Relaxed structures from a DFT study of CCHCHCHCCHCH2CO adsorbed on Rh(111)

They can include metastable forms and reference structures, such as a clean host or a free molecule. Learned potentials proposed many of the starting structures, and made any amorphous part.

A slab (C8H6ORh64), relaxed in rev-vdW-DF2 with the first 32 atoms held:
79
Lattice="10.7803 0 0 -5.3901 9.336 0 0 0 22.5" pbc="T T F"
Rh 0 1.556 6
Rh 2.695 1.556 6
Rh 5.39 1.556 6
Rh 8.085 1.556 6
Rh -1.347 3.89 6
Rh 1.347 3.89 6
Rh 4.043 3.89 6
Rh 6.738 3.89 6
Rh -2.695 6.224 6
Rh 0 6.224 6
Rh 2.695 6.224 6
Rh 5.39 6.224 6
Rh -4.043 8.558 6
Rh -1.348 8.558 6
Rh 1.348 8.558 6
Rh 4.043 8.558 6
Rh 1.347 0.778 8.2
Rh 4.043 0.778 8.2
Rh 6.738 0.778 8.2
Rh 9.433 0.778 8.2
Rh 0 3.112 8.2
Rh 2.695 3.112 8.2
Rh 5.39 3.112 8.2
Rh 8.085 3.112 8.2
Rh -1.347 5.446 8.2
Rh 1.347 5.446 8.2
Rh 4.043 5.446 8.2
Rh 6.738 5.446 8.2
Rh -2.695 7.78 8.2
Rh 0 7.78 8.2
Rh 2.695 7.78 8.2
Rh 5.39 7.78 8.2
Rh 8.074 0.005 10.351
Rh 1.347 2.342 10.363
Rh 4.044 2.334 10.354
Rh 6.73 2.35 10.378
Rh -1.357 2.353 10.367
Rh -2.693 4.679 10.387
Rh -0.011 4.679 10.376
Rh 2.697 4.671 10.368
Rh 5.395 4.668 10.38
Rh -4.026 6.991 10.382
Rh -1.365 7.004 10.371
Rh 1.344 6.987 10.405
Rh 4.043 6.995 10.357
Rh -2.704 9.325 10.361
Rh -0.012 9.329 10.37
Rh 5.392 9.328 10.357
Rh 0.006 1.539 12.517
Rh 8.083 1.537 12.51
Rh 2.697 1.572 12.53
Rh 5.372 1.563 12.528
Rh 1.369 3.845 12.524
Rh -4.103 8.573 12.529
Rh 1.354 8.598 12.512
Rh 4.024 8.588 12.516
Rh -1.291 3.833 12.596
Rh 4.047 3.905 12.618
Rh 0.043 6.199 12.599
Rh 2.661 6.258 12.582
Rh 5.335 6.255 12.583
Rh -1.368 8.629 12.623
Rh 6.739 3.835 12.652
Rh -2.794 6.22 12.773
C -1.373 7.105 13.813
C 4.414 5.313 14.17
C 7.817 4.812 14.258
O 3.307 5.871 14.543
C -1.671 4.259 14.671
C -0.441 6.48 14.698
C 6.63 4.18 14.763
C -0.517 5.07 14.897
H -1.688 3.314 15.232
H 0.321 7.055 15.233
H 6.839 3.255 15.322
C 5.374 4.868 15.255
H 0.329 4.595 15.403
H 4.819 4.183 15.92
H 5.63 5.762 15.858

A slab (C8H6ORh64), relaxed in rev-vdW-DF2 with the first 32 atoms held:
79
Lattice="10.7803 0 0 -5.3901 9.336 0 0 0 22.5" pbc="T T F"
Rh 0 1.556 6
Rh 2.695 1.556 6
Rh 5.39 1.556 6
Rh 8.085 1.556 6
Rh -1.347 3.89 6
Rh 1.347 3.89 6
Rh 4.043 3.89 6
Rh 6.738 3.89 6
Rh -2.695 6.224 6
Rh 0 6.224 6
Rh 2.695 6.224 6
Rh 5.39 6.224 6
Rh -4.043 8.558 6
Rh -1.348 8.558 6
Rh 1.348 8.558 6
Rh 4.043 8.558 6
Rh 1.347 0.778 8.2
Rh 4.043 0.778 8.2
Rh 6.738 0.778 8.2
Rh 9.433 0.778 8.2
Rh 0 3.112 8.2
Rh 2.695 3.112 8.2
Rh 5.39 3.112 8.2
Rh 8.085 3.112 8.2
Rh -1.347 5.446 8.2
Rh 1.347 5.446 8.2
Rh 4.043 5.446 8.2
Rh 6.738 5.446 8.2
Rh -2.695 7.78 8.2
Rh 0 7.78 8.2
Rh 2.695 7.78 8.2
Rh 5.39 7.78 8.2
Rh 1.346 7.005 10.346
Rh 2.684 0.004 10.371
Rh 5.399 0.003 10.367
Rh 8.099 -0.001 10.387
Rh 10.773 0.002 10.377
Rh -1.341 2.322 10.377
Rh 1.347 2.34 10.404
Rh 4.037 2.335 10.358
Rh 6.736 2.343 10.355
Rh -2.695 4.668 10.359
Rh 0.017 4.651 10.382
Rh 2.704 4.677 10.357
Rh 5.384 4.689 10.384
Rh -4.05 7.025 10.369
Rh -1.349 7.002 10.35
Rh 4.046 7.008 10.383
Rh 2.738 1.549 12.518
Rh 5.392 1.571 12.528
Rh -1.373 3.922 12.52
Rh 6.755 3.872 12.531
Rh -2.664 6.21 12.514
Rh -0.017 6.23 12.514
Rh 1.307 8.518 12.537
Rh -1.326 8.558 12.523
Rh 8.011 1.552 12.626
Rh 1.325 3.885 12.586
Rh 4.067 3.902 12.618
Rh 2.669 6.219 12.57
Rh 5.439 6.198 12.611
Rh -3.969 8.54 12.592
Rh 0.047 1.584 12.659
Rh 4.004 8.499 12.798
C 9.285 0.824 13.868
C 3.075 4.972 14.149
C 5.192 7.715 14.256
O 2.04 4.29 14.526
C -0.507 1.365 14.738
C 5.166 6.346 14.71
C -4.491 8.586 14.663
C 0.732 0.671 14.858
C 3.936 5.614 15.224
H 6.079 6.051 15.25
H 1.557 1.198 15.347
H -0.659 2.308 15.271
H -3.68 8.136 15.253
H 3.285 6.297 15.804
H 4.254 4.811 15.914

A slab (C8H6ORh64), relaxed in rev-vdW-DF2 with the first 32 atoms held:
79
Lattice="10.7803 0 0 -5.3901 9.336 0 0 0 22.5" pbc="T T F"
Rh 0 1.556 6
Rh 2.695 1.556 6
Rh 5.39 1.556 6
Rh 8.085 1.556 6
Rh -1.347 3.89 6
Rh 1.347 3.89 6
Rh 4.043 3.89 6
Rh 6.738 3.89 6
Rh -2.695 6.224 6
Rh 0 6.224 6
Rh 2.695 6.224 6
Rh 5.39 6.224 6
Rh -4.043 8.558 6
Rh -1.348 8.558 6
Rh 1.348 8.558 6
Rh 4.043 8.558 6
Rh 1.347 0.778 8.2
Rh 4.043 0.778 8.2
Rh 6.738 0.778 8.2
Rh 9.433 0.778 8.2
Rh 0 3.112 8.2
Rh 2.695 3.112 8.2
Rh 5.39 3.112 8.2
Rh 8.085 3.112 8.2
Rh -1.347 5.446 8.2
Rh 1.347 5.446 8.2
Rh 4.043 5.446 8.2
Rh 6.738 5.446 8.2
Rh -2.695 7.78 8.2
Rh 0 7.78 8.2
Rh 2.695 7.78 8.2
Rh 5.39 7.78 8.2
Rh -0.002 0.006 10.35
Rh 9.422 2.344 10.343
Rh 2.685 -0.001 10.374
Rh 1.348 2.333 10.368
Rh 4.029 2.321 10.376
Rh 6.737 2.325 10.374
Rh -2.694 4.681 10.417
Rh -0.01 4.655 10.375
Rh 2.686 4.669 10.36
Rh 5.388 4.672 10.362
Rh -1.354 7.004 10.363
Rh 1.337 7.006 10.362
Rh 4.042 7.036 10.397
Rh 6.737 6.997 10.368
Rh -0.006 9.331 10.368
Rh 2.705 9.33 10.39
Rh 5.352 1.545 12.53
Rh 1.377 3.923 12.531
Rh 4.022 3.882 12.527
Rh 6.674 3.899 12.524
Rh 0.005 6.194 12.527
Rh 2.678 6.229 12.526
Rh 5.357 6.2 12.524
Rh 1.302 8.526 12.535
Rh 8.003 1.524 12.56
Rh 0.05 1.563 12.607
Rh -2.704 6.195 12.609
Rh -1.36 8.535 12.626
Rh -4.077 8.574 12.557
Rh 2.709 1.573 12.702
Rh -1.369 3.891 12.66
Rh 4.005 8.521 12.794
C 9.427 2.296 13.797
C 0.77 0.45 14.133
C -2.218 8.124 14.346
C 2.053 0.971 14.639
C 8.686 1.424 14.643
O -2.549 6.947 14.644
C 5.109 8.95 14.698
C 9.135 0.042 14.837
H 1.974 1.911 15.21
H 7.9 1.802 15.305
H 5.405 8.059 15.268
C -2.434 9.271 15.316
H 3.093 8.746 15.447
H 3.932 0.387 15.556
H -2.887 8.887 16.252

A slab (C8H6ORh64), relaxed in rev-vdW-DF2 with the first 32 atoms held:
79
Lattice="10.7803 0 0 -5.3901 9.336 0 0 0 22.5" pbc="T T F"
Rh 0 1.556 6
Rh 2.695 1.556 6
Rh 5.39 1.556 6
Rh 8.085 1.556 6
Rh -1.347 3.89 6
Rh 1.347 3.89 6
Rh 4.043 3.89 6
Rh 6.738 3.89 6
Rh -2.695 6.224 6
Rh 0 6.224 6
Rh 2.695 6.224 6
Rh 5.39 6.224 6
Rh -4.043 8.558 6
Rh -1.348 8.558 6
Rh 1.348 8.558 6
Rh 4.043 8.558 6
Rh 1.347 0.778 8.2
Rh 4.043 0.778 8.2
Rh 6.738 0.778 8.2
Rh 9.433 0.778 8.2
Rh 0 3.112 8.2
Rh 2.695 3.112 8.2
Rh 5.39 3.112 8.2
Rh 8.085 3.112 8.2
Rh -1.347 5.446 8.2
Rh 1.347 5.446 8.2
Rh 4.043 5.446 8.2
Rh 6.738 5.446 8.2
Rh -2.695 7.78 8.2
Rh 0 7.78 8.2
Rh 2.695 7.78 8.2
Rh 5.39 7.78 8.2
Rh 2.69 9.335 10.345
Rh 2.689 0.004 10.356
Rh 1.35 2.34 10.372
Rh 4.042 2.332 10.404
Rh 6.705 2.326 10.381
Rh 9.423 2.334 10.352
Rh 0.012 4.662 10.371
Rh 2.69 4.674 10.377
Rh 5.366 4.668 10.375
Rh 8.075 4.668 10.356
Rh -1.332 6.996 10.385
Rh 1.343 6.996 10.38
Rh 4.025 6.991 10.387
Rh 6.737 6.996 10.358
Rh -0.008 9.322 10.356
Rh 5.379 9.325 10.366
Rh -0.02 1.536 12.521
Rh 2.656 1.526 12.516
Rh 8.088 1.566 12.515
Rh -1.392 3.877 12.511
Rh 6.766 3.886 12.52
Rh -2.739 6.22 12.531
Rh -4.049 8.543 12.525
Rh 4.004 8.61 12.533
Rh 5.384 1.581 12.588
Rh 1.288 3.839 12.583
Rh -0.067 6.203 12.622
Rh 5.396 6.278 12.618
Rh -1.368 8.536 12.62
Rh 1.333 8.591 12.575
Rh 4.04 3.845 12.655
Rh 2.635 6.29 12.805
C 4.124 5.553 13.872
C 0.047 8.862 14.155
C 1.355 5.658 14.26
O 5.359 0.764 14.529
C 1.556 4.27 14.662
C 4.09 4.423 14.74
C 0.188 6.368 14.722
C 2.865 3.705 14.869
H 0.753 3.789 15.239
C 0.169 7.799 15.233
H 4.98 4.081 15.276
H -0.524 5.726 15.265
H 2.907 2.728 15.361
H 1.087 8.022 15.812
H -0.686 7.927 15.92

A slab (C8H6ORh64), relaxed in rev-vdW-DF2 with the first 32 atoms held:
79
Lattice="10.7803 0 0 -5.3901 9.336 0 0 0 22.5" pbc="T T F"
Rh 0 1.556 6
Rh 2.695 1.556 6
Rh 5.39 1.556 6
Rh 8.085 1.556 6
Rh -1.347 3.89 6
Rh 1.347 3.89 6
Rh 4.043 3.89 6
Rh 6.738 3.89 6
Rh -2.695 6.224 6
Rh 0 6.224 6
Rh 2.695 6.224 6
Rh 5.39 6.224 6
Rh -4.043 8.558 6
Rh -1.348 8.558 6
Rh 1.348 8.558 6
Rh 4.043 8.558 6
Rh 1.347 0.778 8.2
Rh 4.043 0.778 8.2
Rh 6.738 0.778 8.2
Rh 9.433 0.778 8.2
Rh 0 3.112 8.2
Rh 2.695 3.112 8.2
Rh 5.39 3.112 8.2
Rh 8.085 3.112 8.2
Rh -1.347 5.446 8.2
Rh 1.347 5.446 8.2
Rh 4.043 5.446 8.2
Rh 6.738 5.446 8.2
Rh -2.695 7.78 8.2
Rh 0 7.78 8.2
Rh 2.695 7.78 8.2
Rh 5.39 7.78 8.2
Rh 0.002 4.666 10.347
Rh -0.002 0.008 10.368
Rh 2.684 0.02 10.382
Rh 5.38 0.03 10.382
Rh 8.084 0.006 10.365
Rh 1.346 2.326 10.376
Rh 4.045 2.345 10.391
Rh 6.727 2.341 10.374
Rh 9.427 2.333 10.364
Rh 2.704 4.655 10.387
Rh 5.367 4.673 10.368
Rh 8.064 4.664 10.364
Rh -1.363 7.016 10.352
Rh 1.35 7.004 10.356
Rh 4.038 6.999 10.366
Rh 6.717 7.005 10.379
Rh 8.116 1.521 12.528
Rh -1.349 3.922 12.51
Rh 1.29 3.949 12.504
Rh -2.676 6.247 12.512
Rh -0.02 6.244 12.515
Rh 2.646 6.254 12.533
Rh -4.061 8.549 12.534
Rh -1.353 8.541 12.514
Rh 1.35 8.54 12.521
Rh 4.045 8.552 12.532
Rh 2.659 1.519 12.64
Rh 5.457 1.501 12.645
Rh 6.799 3.864 12.563
Rh 5.377 6.256 12.648
Rh -0.027 1.574 12.666
Rh 3.94 3.873 12.768
C 5.388 4.701 13.82
C 3.663 2.482 14.27
C -0.101 2.011 14.605
C 2.434 1.908 14.737
C 4.91 1.858 14.7
C 6.295 3.99 14.665
H 1.218 3.702 14.767
C 6.124 2.575 14.87
C 1.19 2.652 15.145
H 4.836 0.908 15.248
H 7.074 4.505 15.234
H 2.558 0.972 15.305
O 9.709 1.813 15.309
H 6.951 2.052 15.361
H 1.113 2.715 16.248
